Relaxed structures from a DFT study of vanadium on W's site in free-standing monolayer 2H-WS2

They can include metastable forms and reference structures, such as a clean host or a free molecule. Learned potentials proposed many of the starting structures, and made any amorphous part.

A slab (S72VW35, charge -1), relaxed in HSE06:
108
Lattice="18.9535 0 0 -9.4768 16.4142 0 0 0 19" pbc="T T F"
S 3.154 1.82 7.942
S 6.315 1.822 7.943
S 9.477 1.822 7.943
S 12.639 1.822 7.943
S 15.8 1.82 7.942
S -1.576 4.553 7.941
S 1.575 4.552 7.941
S 4.735 4.558 7.943
S 7.896 4.559 7.943
S 11.057 4.559 7.943
S 14.218 4.558 7.943
S -3.158 7.294 7.942
S 0 7.293 7.942
S 3.157 7.293 7.942
S 6.317 7.296 7.943
S 9.476 7.296 7.943
S 12.636 7.296 7.943
S -4.739 10.033 7.943
S -1.58 10.031 7.942
S 1.58 10.031 7.942
S 4.739 10.033 7.943
S 7.897 10.034 7.943
S 11.056 10.034 7.943
S -6.322 12.773 7.942
S -3.16 12.767 7.943
S 0 12.766 7.942
S 3.161 12.767 7.943
S 6.322 12.774 7.942
S 9.477 12.772 7.942
S -4.746 15.502 7.941
S -1.581 15.502 7.943
S 1.582 15.502 7.943
S 4.747 15.502 7.942
S 0 1.776 7.974
S -7.938 15.526 7.974
S 7.939 15.526 7.974
V 0.001 0 9.5
W 3.152 0 9.5
W 15.802 0 9.5
W -1.576 2.729 9.5
W 1.577 2.729 9.5
W 4.735 2.734 9.5
W 7.896 2.734 9.5
W 11.058 2.734 9.5
W 14.219 2.734 9.5
W -3.155 5.469 9.5
W 0 5.469 9.5
W 3.154 5.469 9.5
W 6.316 5.471 9.5
W 9.477 5.471 9.5
W 12.637 5.471 9.5
W -4.737 8.208 9.5
W -1.579 8.207 9.5
W 1.579 8.207 9.5
W 4.737 8.208 9.5
W 7.896 8.209 9.5
W 11.057 8.209 9.5
W -6.318 10.947 9.5
W -3.159 10.943 9.5
W 0 10.943 9.5
W 3.159 10.943 9.5
W 6.317 10.947 9.5
W 9.476 10.946 9.5
W -7.901 13.684 9.5
W -4.74 13.68 9.5
W -1.58 13.678 9.5
W 1.58 13.678 9.5
W 4.741 13.68 9.5
W 7.902 13.684 9.5
W -3.163 16.411 9.5
W 0 16.412 9.5
W 3.163 16.412 9.5
S 0 1.776 11.026
S -7.938 15.526 11.027
S 7.939 15.526 11.026
S 3.154 1.821 11.058
S 6.315 1.822 11.057
S 9.477 1.822 11.057
S 12.639 1.822 11.057
S 15.8 1.821 11.058
S -1.576 4.553 11.058
S 1.575 4.552 11.058
S 4.735 4.558 11.057
S 7.896 4.559 11.057
S 11.057 4.559 11.057
S 14.218 4.558 11.057
S -3.158 7.294 11.057
S 0 7.293 11.057
S 3.157 7.293 11.057
S 6.316 7.296 11.057
S 9.476 7.296 11.057
S 12.637 7.296 11.057
S -4.739 10.033 11.057
S -1.579 10.031 11.057
S 1.579 10.03 11.057
S 4.739 10.033 11.057
S 7.897 10.034 11.057
S 11.056 10.034 11.057
S -6.322 12.773 11.059
S -3.16 12.767 11.057
S 0 12.766 11.057
S 3.16 12.767 11.057
S 6.322 12.774 11.059
S 9.477 12.772 11.058
S -4.746 15.502 11.059
S -1.581 15.502 11.057
S 1.582 15.502 11.057
S 4.746 15.502 11.059

A slab (S72VW35, charge -2, net moment 1 μB), relaxed in r2SCAN+rVV10:
108
Lattice="19.0199 0 0 -9.5099 16.4717 0 0 0 19" pbc="T T F"
S 3.165 1.827 7.939
S 6.338 1.827 7.941
S 9.51 1.828 7.94
S 12.681 1.827 7.942
S 15.854 1.827 7.939
S -1.582 4.571 7.938
S 1.581 4.571 7.938
S 4.752 4.574 7.941
S 7.923 4.573 7.941
S 11.096 4.573 7.941
S 14.267 4.574 7.942
S -3.168 7.319 7.941
S -0.001 7.32 7.939
S 3.167 7.319 7.94
S 6.339 7.321 7.94
S 9.51 7.322 7.941
S 12.68 7.32 7.94
S -4.755 10.068 7.941
S -1.586 10.065 7.94
S 1.585 10.065 7.94
S 4.754 10.068 7.94
S 7.923 10.068 7.941
S 11.096 10.068 7.941
S -6.342 12.816 7.939
S -3.17 12.81 7.94
S -0.001 12.811 7.94
S 3.169 12.811 7.94
S 6.341 12.816 7.939
S 9.509 12.816 7.939
S -4.761 15.555 7.939
S -1.587 15.554 7.941
S 1.586 15.554 7.941
S 4.759 15.555 7.939
S -0.001 1.794 7.969
S -7.957 15.574 7.969
S 7.955 15.574 7.969
V -0.001 -0.001 9.5
W 3.169 0.002 9.5
W 9.509 -0.002 9.501
W 15.85 0.001 9.5
W 1.586 2.743 9.5
W 4.749 2.741 9.5
W 7.925 2.742 9.5
W 11.094 2.742 9.5
W 14.27 2.741 9.5
W 17.433 2.743 9.5
W -3.165 5.489 9.5
W -0.001 5.491 9.5
W 3.164 5.489 9.499
W 6.338 5.491 9.5
W 9.509 5.49 9.5
W 12.681 5.491 9.5
W -4.755 8.235 9.5
W -1.583 8.236 9.5
W 1.582 8.236 9.5
W 4.754 8.235 9.5
W 7.922 8.236 9.5
W 11.097 8.236 9.5
W -6.339 10.985 9.5
W -3.169 10.982 9.5
W -0.001 10.98 9.5
W 3.168 10.982 9.5
W 6.337 10.985 9.5
W 9.509 10.987 9.5
W -4.755 13.725 9.5
W -1.586 13.723 9.5
W 1.585 13.723 9.5
W 4.754 13.725 9.5
W 7.927 13.725 9.5
W 11.092 13.725 9.5
W -3.174 16.467 9.5
W 3.173 16.467 9.501
S 0 1.793 11.031
S -7.957 15.574 11.031
S 7.956 15.574 11.031
S 3.165 1.827 11.061
S 6.337 1.827 11.059
S 9.509 1.828 11.06
S 12.682 1.827 11.059
S 15.855 1.827 11.061
S -1.582 4.571 11.061
S 1.581 4.571 11.061
S 4.751 4.574 11.058
S 7.922 4.574 11.059
S 11.096 4.574 11.059
S 14.268 4.574 11.059
S -3.168 7.319 11.059
S 0 7.32 11.06
S 3.167 7.319 11.059
S 6.339 7.321 11.06
S 9.509 7.322 11.059
S 12.68 7.321 11.06
S -4.755 10.068 11.06
S -1.586 10.065 11.06
S 1.585 10.065 11.06
S 4.754 10.067 11.059
S 7.923 10.068 11.058
S 11.095 10.068 11.059
S -6.342 12.816 11.062
S -3.17 12.81 11.061
S -0.001 12.811 11.061
S 3.169 12.81 11.061
S 6.341 12.815 11.062
S 9.51 12.816 11.061
S -4.761 15.555 11.062
S -1.588 15.554 11.06
S 1.586 15.554 11.06
S 4.76 15.555 11.062

A slab (S72VW35, charge +1), relaxed in rev-vdW-DF2:
108
Lattice="19.0394 0 0 -9.5197 16.4886 0 0 0 19" pbc="T T F"
S 3.175 1.837 7.922
S 6.351 1.83 7.923
S 9.517 1.83 7.923
S 12.695 1.835 7.924
S 15.883 1.823 7.933
S -1.583 4.593 7.918
S 1.59 4.578 7.925
S 4.756 4.579 7.927
S 7.934 4.583 7.923
S 11.11 4.578 7.925
S 14.278 4.577 7.925
S -3.17 7.328 7.925
S -0.001 7.33 7.924
S 3.174 7.333 7.922
S 6.349 7.327 7.925
S 9.517 7.326 7.923
S 12.693 7.332 7.923
S -4.762 10.076 7.923
S -1.586 10.081 7.923
S 1.589 10.075 7.924
S 4.756 10.073 7.922
S 7.932 10.08 7.926
S 11.111 10.073 7.923
S -6.35 12.833 7.928
S -3.169 12.822 7.922
S -0.004 12.822 7.923
S 3.171 12.825 7.924
S 6.35 12.823 7.925
S 9.516 12.82 7.922
S -7.961 15.588 7.948
S -4.769 15.571 7.928
S -1.588 15.575 7.923
S 1.589 15.57 7.926
S 4.751 15.562 7.918
S -0.004 1.793 7.964
S 7.965 15.595 7.964
W 3.163 0.017 9.5
W 12.696 0.006 9.5
W 1.58 2.74 9.5
W 4.767 2.742 9.5
W 11.102 2.743 9.5
W 14.292 2.741 9.5
W -1.576 2.779 9.5
W 7.934 2.753 9.5
W 0.006 5.495 9.5
W 3.173 5.508 9.5
W 6.344 5.494 9.5
W 9.524 5.494 9.5
W 12.695 5.502 9.5
W 15.862 5.491 9.5
W -4.756 8.243 9.5
W 1.585 8.242 9.5
W 4.763 8.243 9.5
W 7.934 8.248 9.5
W 11.102 8.241 9.5
W -1.585 8.252 9.5
W -6.347 10.998 9.5
W -3.177 10.991 9.5
W 0.003 10.991 9.5
W 3.174 10.995 9.5
W 6.336 10.987 9.5
W 9.529 10.989 9.5
W -4.75 13.735 9.5
W -1.587 13.745 9.5
W 1.58 13.735 9.5
W 4.764 13.736 9.5
W 11.086 13.74 9.5
W 7.938 13.75 9.5
V -9.475 16.463 9.5
W -3.178 16.486 9.5
W 0.003 16.486 9.5
W 6.325 16.464 9.5
S -0.004 1.793 11.036
S 7.965 15.595 11.036
S 3.175 1.837 11.078
S 6.351 1.83 11.077
S 9.517 1.83 11.076
S 12.695 1.835 11.075
S 15.882 1.823 11.066
S -1.583 4.593 11.082
S 1.59 4.578 11.075
S 4.757 4.579 11.074
S 7.934 4.583 11.077
S 11.11 4.578 11.075
S 14.278 4.577 11.075
S -3.17 7.328 11.074
S -0.001 7.33 11.076
S 3.174 7.334 11.079
S 6.349 7.327 11.076
S 9.518 7.326 11.077
S 12.693 7.332 11.076
S -4.762 10.076 11.076
S -1.586 10.081 11.077
S 1.589 10.075 11.076
S 4.756 10.074 11.079
S 7.932 10.08 11.074
S 11.111 10.073 11.077
S -6.35 12.833 11.071
S -3.169 12.822 11.078
S -0.004 12.822 11.077
S 3.171 12.825 11.076
S 6.35 12.823 11.075
S 9.516 12.82 11.078
S -7.961 15.588 11.052
S -4.769 15.571 11.072
S -1.587 15.575 11.076
S 1.589 15.57 11.074
S 4.751 15.562 11.082

A slab (S162VW80, charge +1), relaxed in r2SCAN+rVV10:
243
Lattice="28.5298 0 0 -14.2649 24.7075 0 0 0 19" pbc="T T F"
S 3.172 1.832 7.943
S 6.346 1.83 7.94
S 9.513 1.83 7.938
S 12.681 1.831 7.937
S 15.849 1.831 7.937
S 19.015 1.83 7.937
S 22.186 1.831 7.94
S 25.366 1.827 7.947
S -1.584 4.594 7.94
S 1.588 4.587 7.942
S 4.756 4.58 7.942
S 7.928 4.578 7.938
S 11.097 4.576 7.937
S 14.264 4.576 7.937
S 17.433 4.577 7.937
S 20.603 4.577 7.939
S 23.772 4.578 7.94
S -3.171 7.33 7.939
S 0 7.334 7.939
S 3.173 7.332 7.937
S 6.343 7.324 7.938
S 9.511 7.322 7.937
S 12.681 7.322 7.937
S 15.85 7.321 7.937
S 19.017 7.322 7.937
S 22.187 7.325 7.937
S -4.757 10.07 7.937
S -1.585 10.075 7.937
S 1.587 10.074 7.937
S 4.757 10.07 7.937
S 7.927 10.068 7.937
S 11.096 10.065 7.937
S 14.265 10.065 7.937
S 17.434 10.066 7.937
S 20.604 10.067 7.937
S -6.34 12.812 7.937
S -3.169 12.813 7.937
S 0 12.815 7.937
S 3.171 12.814 7.937
S 6.341 12.811 7.937
S 9.509 12.809 7.937
S 12.68 12.81 7.937
S 15.851 12.809 7.937
S 19.02 12.809 7.937
S -7.922 15.553 7.937
S -4.753 15.555 7.937
S -1.584 15.557 7.937
S 1.585 15.557 7.937
S 4.753 15.555 7.937
S 7.922 15.553 7.937
S 11.094 15.552 7.938
S 14.264 15.552 7.938
S 17.437 15.553 7.938
S -9.504 18.296 7.938
S -6.334 18.298 7.937
S -3.166 18.3 7.937
S 0 18.301 7.937
S 3.167 18.3 7.937
S 6.335 18.296 7.937
S 9.502 18.294 7.937
S 12.677 18.298 7.942
S 15.854 18.296 7.94
S -11.087 21.044 7.943
S -7.913 21.04 7.938
S -4.749 21.044 7.937
S -1.582 21.046 7.937
S 1.584 21.046 7.937
S 4.747 21.043 7.937
S 7.914 21.04 7.938
S 11.087 21.039 7.942
S 14.264 21.044 7.943
S -9.503 23.787 7.944
S -6.332 23.791 7.938
S -3.165 23.791 7.937
S -0.001 23.792 7.937
S 3.165 23.792 7.937
S 6.332 23.789 7.939
S 9.495 23.782 7.94
S -0.001 1.804 7.985
S -12.703 23.805 7.98
S 12.702 23.806 7.985
W 3.177 0.004 9.5
W 9.517 -0.001 9.5
W 12.682 0.002 9.5
W 15.847 0 9.5
W 19.015 -0.001 9.5
W 22.181 0.002 9.5
W 4.76 2.743 9.5
W 7.93 2.749 9.5
W 11.096 2.746 9.5
W 14.266 2.746 9.5
W 17.433 2.748 9.5
W 20.598 2.744 9.5
W 23.781 2.742 9.5
W -1.582 2.771 9.5
W 1.58 2.752 9.5
W -3.176 5.498 9.5
W 0.005 5.502 9.5
W 3.173 5.505 9.501
W 6.342 5.493 9.5
W 9.513 5.491 9.5
W 12.681 5.493 9.5
W 15.848 5.491 9.5
W 19.019 5.491 9.5
W 22.188 5.497 9.5
W -4.757 8.241 9.5
W -1.585 8.248 9.5
W 1.586 8.245 9.5
W 4.758 8.241 9.5
W 7.928 8.239 9.5
W 11.095 8.235 9.5
W 14.266 8.235 9.5
W 17.434 8.237 9.5
W 20.602 8.237 9.5
W -6.341 10.984 9.5
W -3.172 10.984 9.5
W 0.001 10.986 9.5
W 3.172 10.987 9.5
W 6.341 10.982 9.5
W 9.512 10.98 9.5
W 12.68 10.981 9.5
W 15.849 10.979 9.5
W 19.02 10.98 9.5
W -7.925 13.724 9.5
W -4.754 13.726 9.5
W -1.584 13.729 9.5
W 1.585 13.727 9.5
W 4.756 13.726 9.5
W 7.925 13.725 9.5
W 11.093 13.722 9.5
W 14.267 13.723 9.5
W 17.435 13.725 9.5
W -9.505 16.466 9.5
W -6.337 16.469 9.5
W -3.169 16.47 9.5
W 0.001 16.471 9.5
W 3.169 16.472 9.5
W 6.336 16.467 9.5
W 9.509 16.465 9.5
W 12.679 16.468 9.5
W 15.849 16.466 9.5
W -11.089 19.213 9.5
W -7.919 19.21 9.5
W -4.749 19.213 9.5
W -1.583 19.217 9.5
W 1.583 19.215 9.5
W 4.751 19.213 9.5
W 7.918 19.212 9.5
W 11.084 19.207 9.5
W 14.269 19.213 9.5
W -9.496 21.954 9.5
W -6.331 21.961 9.5
W -3.166 21.961 9.5
W 0.001 21.961 9.5
W 3.166 21.962 9.5
W 6.329 21.956 9.5
W 9.502 21.952 9.5
W 12.672 21.963 9.5
W 15.849 21.954 9.5
V -14.242 24.694 9.5
W -7.918 24.704 9.5
W 11.075 24.692 9.5
S -0.001 1.804 11.015
S -12.703 23.805 11.021
S 12.702 23.806 11.015
S 3.172 1.832 11.057
S 6.346 1.83 11.06
S 9.513 1.83 11.062
S 12.681 1.831 11.063
S 15.849 1.831 11.063
S 19.015 1.83 11.063
S 22.186 1.832 11.06
S 25.366 1.827 11.053
S -1.584 4.594 11.06
S 1.587 4.587 11.059
S 4.756 4.58 11.059
S 7.928 4.578 11.062
S 11.097 4.576 11.063
S 14.264 4.576 11.063
S 17.433 4.577 11.063
S 20.603 4.577 11.061
S 23.772 4.578 11.059
S -3.171 7.33 11.061
S 0 7.334 11.062
S 3.173 7.332 11.063
S 6.343 7.324 11.062
S 9.511 7.322 11.063
S 12.681 7.322 11.063
S 15.85 7.321 11.063
S 19.017 7.322 11.063
S 22.187 7.325 11.063
S -4.757 10.07 11.063
S -1.585 10.075 11.063
S 1.587 10.074 11.063
S 4.757 10.07 11.063
S 7.927 10.068 11.063
S 11.096 10.065 11.063
S 14.265 10.065 11.063
S 17.434 10.066 11.063
S 20.604 10.067 11.063
S -6.34 12.812 11.063
S -3.169 12.813 11.063
S 0 12.815 11.063
S 3.171 12.814 11.063
S 6.341 12.811 11.063
S 9.509 12.809 11.063
S 12.68 12.81 11.063
S 15.851 12.809 11.063
S 19.02 12.809 11.063
S -7.922 15.553 11.063
S -4.753 15.555 11.063
S -1.584 15.557 11.063
S 1.585 15.557 11.063
S 4.753 15.555 11.063
S 7.922 15.553 11.063
S 11.094 15.552 11.062
S 14.264 15.552 11.062
S 17.437 15.553 11.062
S -9.504 18.295 11.062
S -6.334 18.298 11.062
S -3.166 18.3 11.063
S 0 18.301 11.063
S 3.167 18.3 11.063
S 6.335 18.296 11.063
S 9.502 18.294 11.063
S 12.677 18.298 11.059
S 15.854 18.296 11.06
S -11.087 21.044 11.057
S -7.913 21.04 11.062
S -4.749 21.044 11.062
S -1.582 21.046 11.063
S 1.584 21.046 11.063
S 4.747 21.043 11.063
S 7.913 21.04 11.062
S 11.087 21.039 11.058
S 14.264 21.043 11.058
S -9.503 23.787 11.057
S -6.331 23.79 11.062
S -3.165 23.791 11.063
S -0.001 23.792 11.063
S 3.165 23.792 11.063
S 6.332 23.789 11.061
S 9.495 23.782 11.06

A slab (S72VW35, net moment 1 μB), relaxed in rev-vdW-DF2:
108
Lattice="19.0394 0 0 -9.5197 16.4886 0 0 0 19" pbc="T T F"
S 3.173 1.833 7.923
S 6.347 1.831 7.925
S 9.519 1.831 7.925
S 12.695 1.832 7.926
S 15.878 1.825 7.931
S -1.583 4.588 7.92
S 1.587 4.579 7.925
S 4.757 4.58 7.926
S 7.933 4.581 7.925
S 11.108 4.579 7.926
S 14.28 4.578 7.926
S -3.172 7.329 7.926
S 0 7.33 7.925
S 3.173 7.331 7.923
S 6.347 7.328 7.925
S 9.519 7.328 7.925
S 12.693 7.33 7.925
S -4.761 10.077 7.925
S -1.587 10.079 7.924
S 1.587 10.076 7.925
S 4.757 10.076 7.923
S 7.932 10.079 7.926
S 11.108 10.076 7.925
S -6.349 12.83 7.927
S -3.172 12.824 7.924
S -0.002 12.824 7.924
S 3.171 12.824 7.925
S 6.347 12.825 7.924
S 9.519 12.825 7.923
S -4.766 15.572 7.927
S -1.588 15.573 7.925
S 1.587 15.571 7.926
S 4.755 15.565 7.92
S -0.001 1.795 7.962
S -7.964 15.59 7.951
S 7.964 15.592 7.962
W 3.167 0.008 9.5
W 9.519 -0.001 9.501
W 12.695 0.001 9.5
W 1.584 2.744 9.5
W 4.761 2.745 9.5
W 7.933 2.749 9.5
W 11.106 2.745 9.501
W 14.287 2.744 9.5
W -1.578 2.768 9.5
W -3.173 5.494 9.5
W 0.002 5.497 9.5
W 3.172 5.502 9.5
W 6.345 5.495 9.5
W 9.521 5.496 9.5
W 12.695 5.498 9.501
W -4.759 8.245 9.501
W -1.586 8.248 9.501
W 1.586 8.244 9.5
W 4.759 8.245 9.5
W 7.933 8.246 9.5
W 11.105 8.244 9.5
W -6.346 10.996 9.5
W -3.174 10.992 9.501
W 0 10.992 9.501
W 3.173 10.993 9.5
W 6.341 10.991 9.5
W 9.523 10.993 9.5
W -4.757 13.739 9.5
W -1.587 13.741 9.501
W 1.584 13.738 9.501
W 4.76 13.738 9.5
W 7.935 13.745 9.5
W 11.096 13.742 9.5
V -9.491 16.472 9.5
W -3.176 16.487 9.5
W 6.333 16.471 9.5
S -0.001 1.795 11.037
S -7.964 15.591 11.048
S 7.964 15.592 11.037
S 3.173 1.833 11.077
S 6.347 1.831 11.076
S 9.518 1.831 11.076
S 12.695 1.832 11.075
S 15.878 1.825 11.068
S -1.583 4.588 11.08
S 1.587 4.579 11.075
S 4.757 4.58 11.074
S 7.933 4.581 11.076
S 11.108 4.579 11.075
S 14.281 4.578 11.075
S -3.172 7.329 11.075
S 0 7.33 11.076
S 3.173 7.33 11.077
S 6.347 7.328 11.075
S 9.519 7.328 11.076
S 12.693 7.33 11.076
S -4.761 10.077 11.076
S -1.587 10.078 11.077
S 1.587 10.076 11.076
S 4.758 10.076 11.077
S 7.932 10.079 11.074
S 11.108 10.077 11.076
S -6.349 12.831 11.074
S -3.172 12.824 11.077
S -0.002 12.824 11.077
S 3.171 12.824 11.076
S 6.348 12.825 11.075
S 9.519 12.825 11.076
S -4.767 15.572 11.074
S -1.588 15.573 11.076
S 1.587 15.571 11.075
S 4.755 15.565 11.08

A slab (S162VW80, net moment 1 μB), relaxed in r2SCAN+rVV10:
243
Lattice="28.5298 0 0 -14.2649 24.7075 0 0 0 19" pbc="T T F"
S 3.166 1.828 7.94
S 6.341 1.829 7.939
S 9.511 1.83 7.938
S 12.68 1.831 7.937
S 15.849 1.831 7.937
S 19.019 1.83 7.938
S 22.189 1.829 7.939
S 25.365 1.827 7.941
S -1.585 4.588 7.939
S 1.585 4.588 7.939
S 4.755 4.577 7.939
S 7.925 4.576 7.938
S 11.095 4.576 7.938
S 14.265 4.576 7.937
S 17.435 4.576 7.938
S 20.605 4.576 7.938
S 23.775 4.577 7.939
S -3.171 7.327 7.937
S 0 7.331 7.937
S 3.171 7.327 7.937
S 6.341 7.322 7.938
S 9.51 7.321 7.938
S 12.68 7.321 7.937
S 15.85 7.321 7.937
S 19.02 7.321 7.938
S 22.189 7.322 7.938
S -4.756 10.068 7.937
S -1.586 10.071 7.937
S 1.585 10.071 7.937
S 4.756 10.068 7.937
S 7.925 10.066 7.937
S 11.095 10.066 7.937
S 14.265 10.066 7.937
S 17.435 10.066 7.937
S 20.604 10.066 7.937
S -6.34 12.811 7.937
S -3.17 12.813 7.937
S 0 12.814 7.937
S 3.17 12.813 7.937
S 6.34 12.811 7.937
S 9.51 12.811 7.937
S 12.68 12.811 7.938
S 15.85 12.811 7.938
S 19.02 12.811 7.937
S -7.923 15.555 7.937
S -4.754 15.556 7.937
S -1.585 15.557 7.937
S 1.585 15.557 7.937
S 4.754 15.556 7.937
S 7.923 15.555 7.937
S 11.094 15.556 7.938
S 14.265 15.556 7.938
S 17.435 15.556 7.938
S -9.505 18.298 7.937
S -6.336 18.299 7.937
S -3.168 18.301 7.937
S 0 18.301 7.937
S 3.168 18.301 7.937
S 6.336 18.299 7.937
S 9.505 18.298 7.937
S 12.679 18.302 7.939
S 15.851 18.302 7.939
S -11.084 21.041 7.939
S -7.916 21.042 7.937
S -4.75 21.045 7.937
S -1.584 21.046 7.937
S 1.584 21.046 7.937
S 4.75 21.045 7.937
S 7.916 21.042 7.937
S 11.084 21.041 7.938
S 14.265 21.052 7.94
S -9.499 23.786 7.939
S -6.334 23.79 7.937
S -3.168 23.792 7.937
S 0 23.792 7.937
S 3.168 23.792 7.937
S 6.334 23.79 7.937
S 9.499 23.786 7.939
S 0 1.811 7.98
S -12.696 23.802 7.979
S 12.697 23.802 7.98
V 0.002 -0.001 9.499
W 6.347 -0.002 9.5
W 9.513 -0.001 9.5
W 12.681 0 9.5
W 15.849 0 9.5
W 19.016 0 9.5
W 22.183 -0.002 9.5
W 4.751 2.743 9.5
W 7.926 2.745 9.5
W 11.096 2.746 9.5
W 14.265 2.746 9.5
W 17.434 2.746 9.5
W 20.604 2.745 9.5
W 23.779 2.743 9.5
W -1.583 2.759 9.499
W 1.583 2.758 9.499
W -3.172 5.498 9.5
W 0 5.502 9.5
W 3.172 5.498 9.5
W 6.34 5.491 9.5
W 9.51 5.491 9.5
W 12.68 5.491 9.5
W 15.85 5.491 9.5
W 19.02 5.491 9.5
W 22.19 5.492 9.5
W -4.756 8.239 9.5
W -1.586 8.242 9.5
W 1.586 8.242 9.5
W 4.756 8.239 9.5
W 7.926 8.236 9.5
W 11.095 8.236 9.5
W 14.265 8.236 9.5
W 17.435 8.236 9.5
W 20.604 8.236 9.5
W -6.341 10.982 9.5
W -3.171 10.984 9.5
W 0 10.985 9.5
W 3.171 10.984 9.5
W 6.341 10.982 9.5
W 9.51 10.981 9.5
W 12.68 10.981 9.5
W 15.85 10.981 9.5
W 19.02 10.981 9.5
W -7.925 13.725 9.5
W -4.755 13.727 9.5
W -1.585 13.728 9.5
W 1.585 13.728 9.5
W 4.755 13.727 9.5
W 7.925 13.725 9.5
W 11.095 13.726 9.5
W 14.265 13.726 9.5
W 17.435 13.726 9.5
W -9.508 16.469 9.5
W -6.338 16.47 9.5
W -3.169 16.471 9.5
W 0 16.472 9.5
W 3.169 16.471 9.5
W 6.338 16.47 9.5
W 9.508 16.469 9.5
W 12.679 16.471 9.5
W 15.85 16.471 9.5
W -11.09 19.212 9.5
W -7.92 19.213 9.5
W -4.752 19.215 9.5
W -1.584 19.216 9.5
W 1.584 19.216 9.5
W 4.752 19.215 9.5
W 7.92 19.213 9.5
W 11.09 19.212 9.5
W 14.265 19.222 9.5
W -12.668 21.956 9.5
W -9.5 21.956 9.5
W -6.334 21.96 9.5
W -3.167 21.962 9.5
W 0 21.962 9.5
W 3.167 21.962 9.5
W 6.334 21.96 9.5
W 9.5 21.956 9.5
W 12.668 21.957 9.499
W -11.083 24.7 9.5
W 11.083 24.699 9.5
S 0 1.811 11.019
S -12.696 23.802 11.02
S 12.696 23.802 11.019
S 3.166 1.828 11.059
S 6.34 1.83 11.061
S 9.511 1.83 11.063
S 12.68 1.831 11.063
S 15.849 1.831 11.063
S 19.019 1.83 11.063
S 22.189 1.829 11.061
S 25.365 1.827 11.058
S -1.584 4.588 11.061
S 1.585 4.587 11.061
S 4.754 4.577 11.061
S 7.925 4.576 11.062
S 11.095 4.576 11.063
S 14.265 4.576 11.063
S 17.435 4.576 11.063
S 20.605 4.576 11.062
S 23.775 4.576 11.061
S -3.171 7.327 11.063
S 0 7.331 11.063
S 3.171 7.327 11.063
S 6.341 7.322 11.062
S 9.51 7.321 11.063
S 12.68 7.321 11.063
S 15.85 7.321 11.063
S 19.02 7.321 11.063
S 22.189 7.322 11.063
S -4.756 10.068 11.063
S -1.586 10.071 11.063
S 1.585 10.071 11.063
S 4.756 10.068 11.063
S 7.925 10.066 11.063
S 11.095 10.066 11.063
S 14.265 10.066 11.063
S 17.435 10.066 11.063
S 20.604 10.066 11.063
S -6.34 12.811 11.063
S -3.17 12.813 11.063
S 0 12.814 11.063
S 3.17 12.813 11.063
S 6.34 12.811 11.063
S 9.51 12.811 11.063
S 12.68 12.811 11.063
S 15.85 12.811 11.063
S 19.02 12.811 11.063
S -7.923 15.555 11.063
S -4.754 15.556 11.063
S -1.585 15.557 11.063
S 1.585 15.557 11.063
S 4.754 15.556 11.063
S 7.923 15.555 11.063
S 11.094 15.556 11.063
S 14.265 15.556 11.062
S 17.435 15.556 11.063
S -9.505 18.298 11.063
S -6.336 18.299 11.063
S -3.168 18.301 11.063
S 0 18.301 11.063
S 3.168 18.301 11.063
S 6.336 18.299 11.063
S 9.505 18.298 11.063
S 12.679 18.302 11.061
S 15.851 18.302 11.061
S -11.084 21.042 11.061
S -7.916 21.042 11.063
S -4.75 21.045 11.063
S -1.584 21.046 11.063
S 1.584 21.046 11.063
S 4.75 21.045 11.063
S 7.916 21.042 11.063
S 11.085 21.041 11.061
S 14.265 21.052 11.059
S -9.5 23.786 11.061
S -6.334 23.791 11.063
S -3.168 23.792 11.063
S 0 23.792 11.063
S 3.168 23.792 11.063
S 6.334 23.79 11.063
S 9.499 23.786 11.061
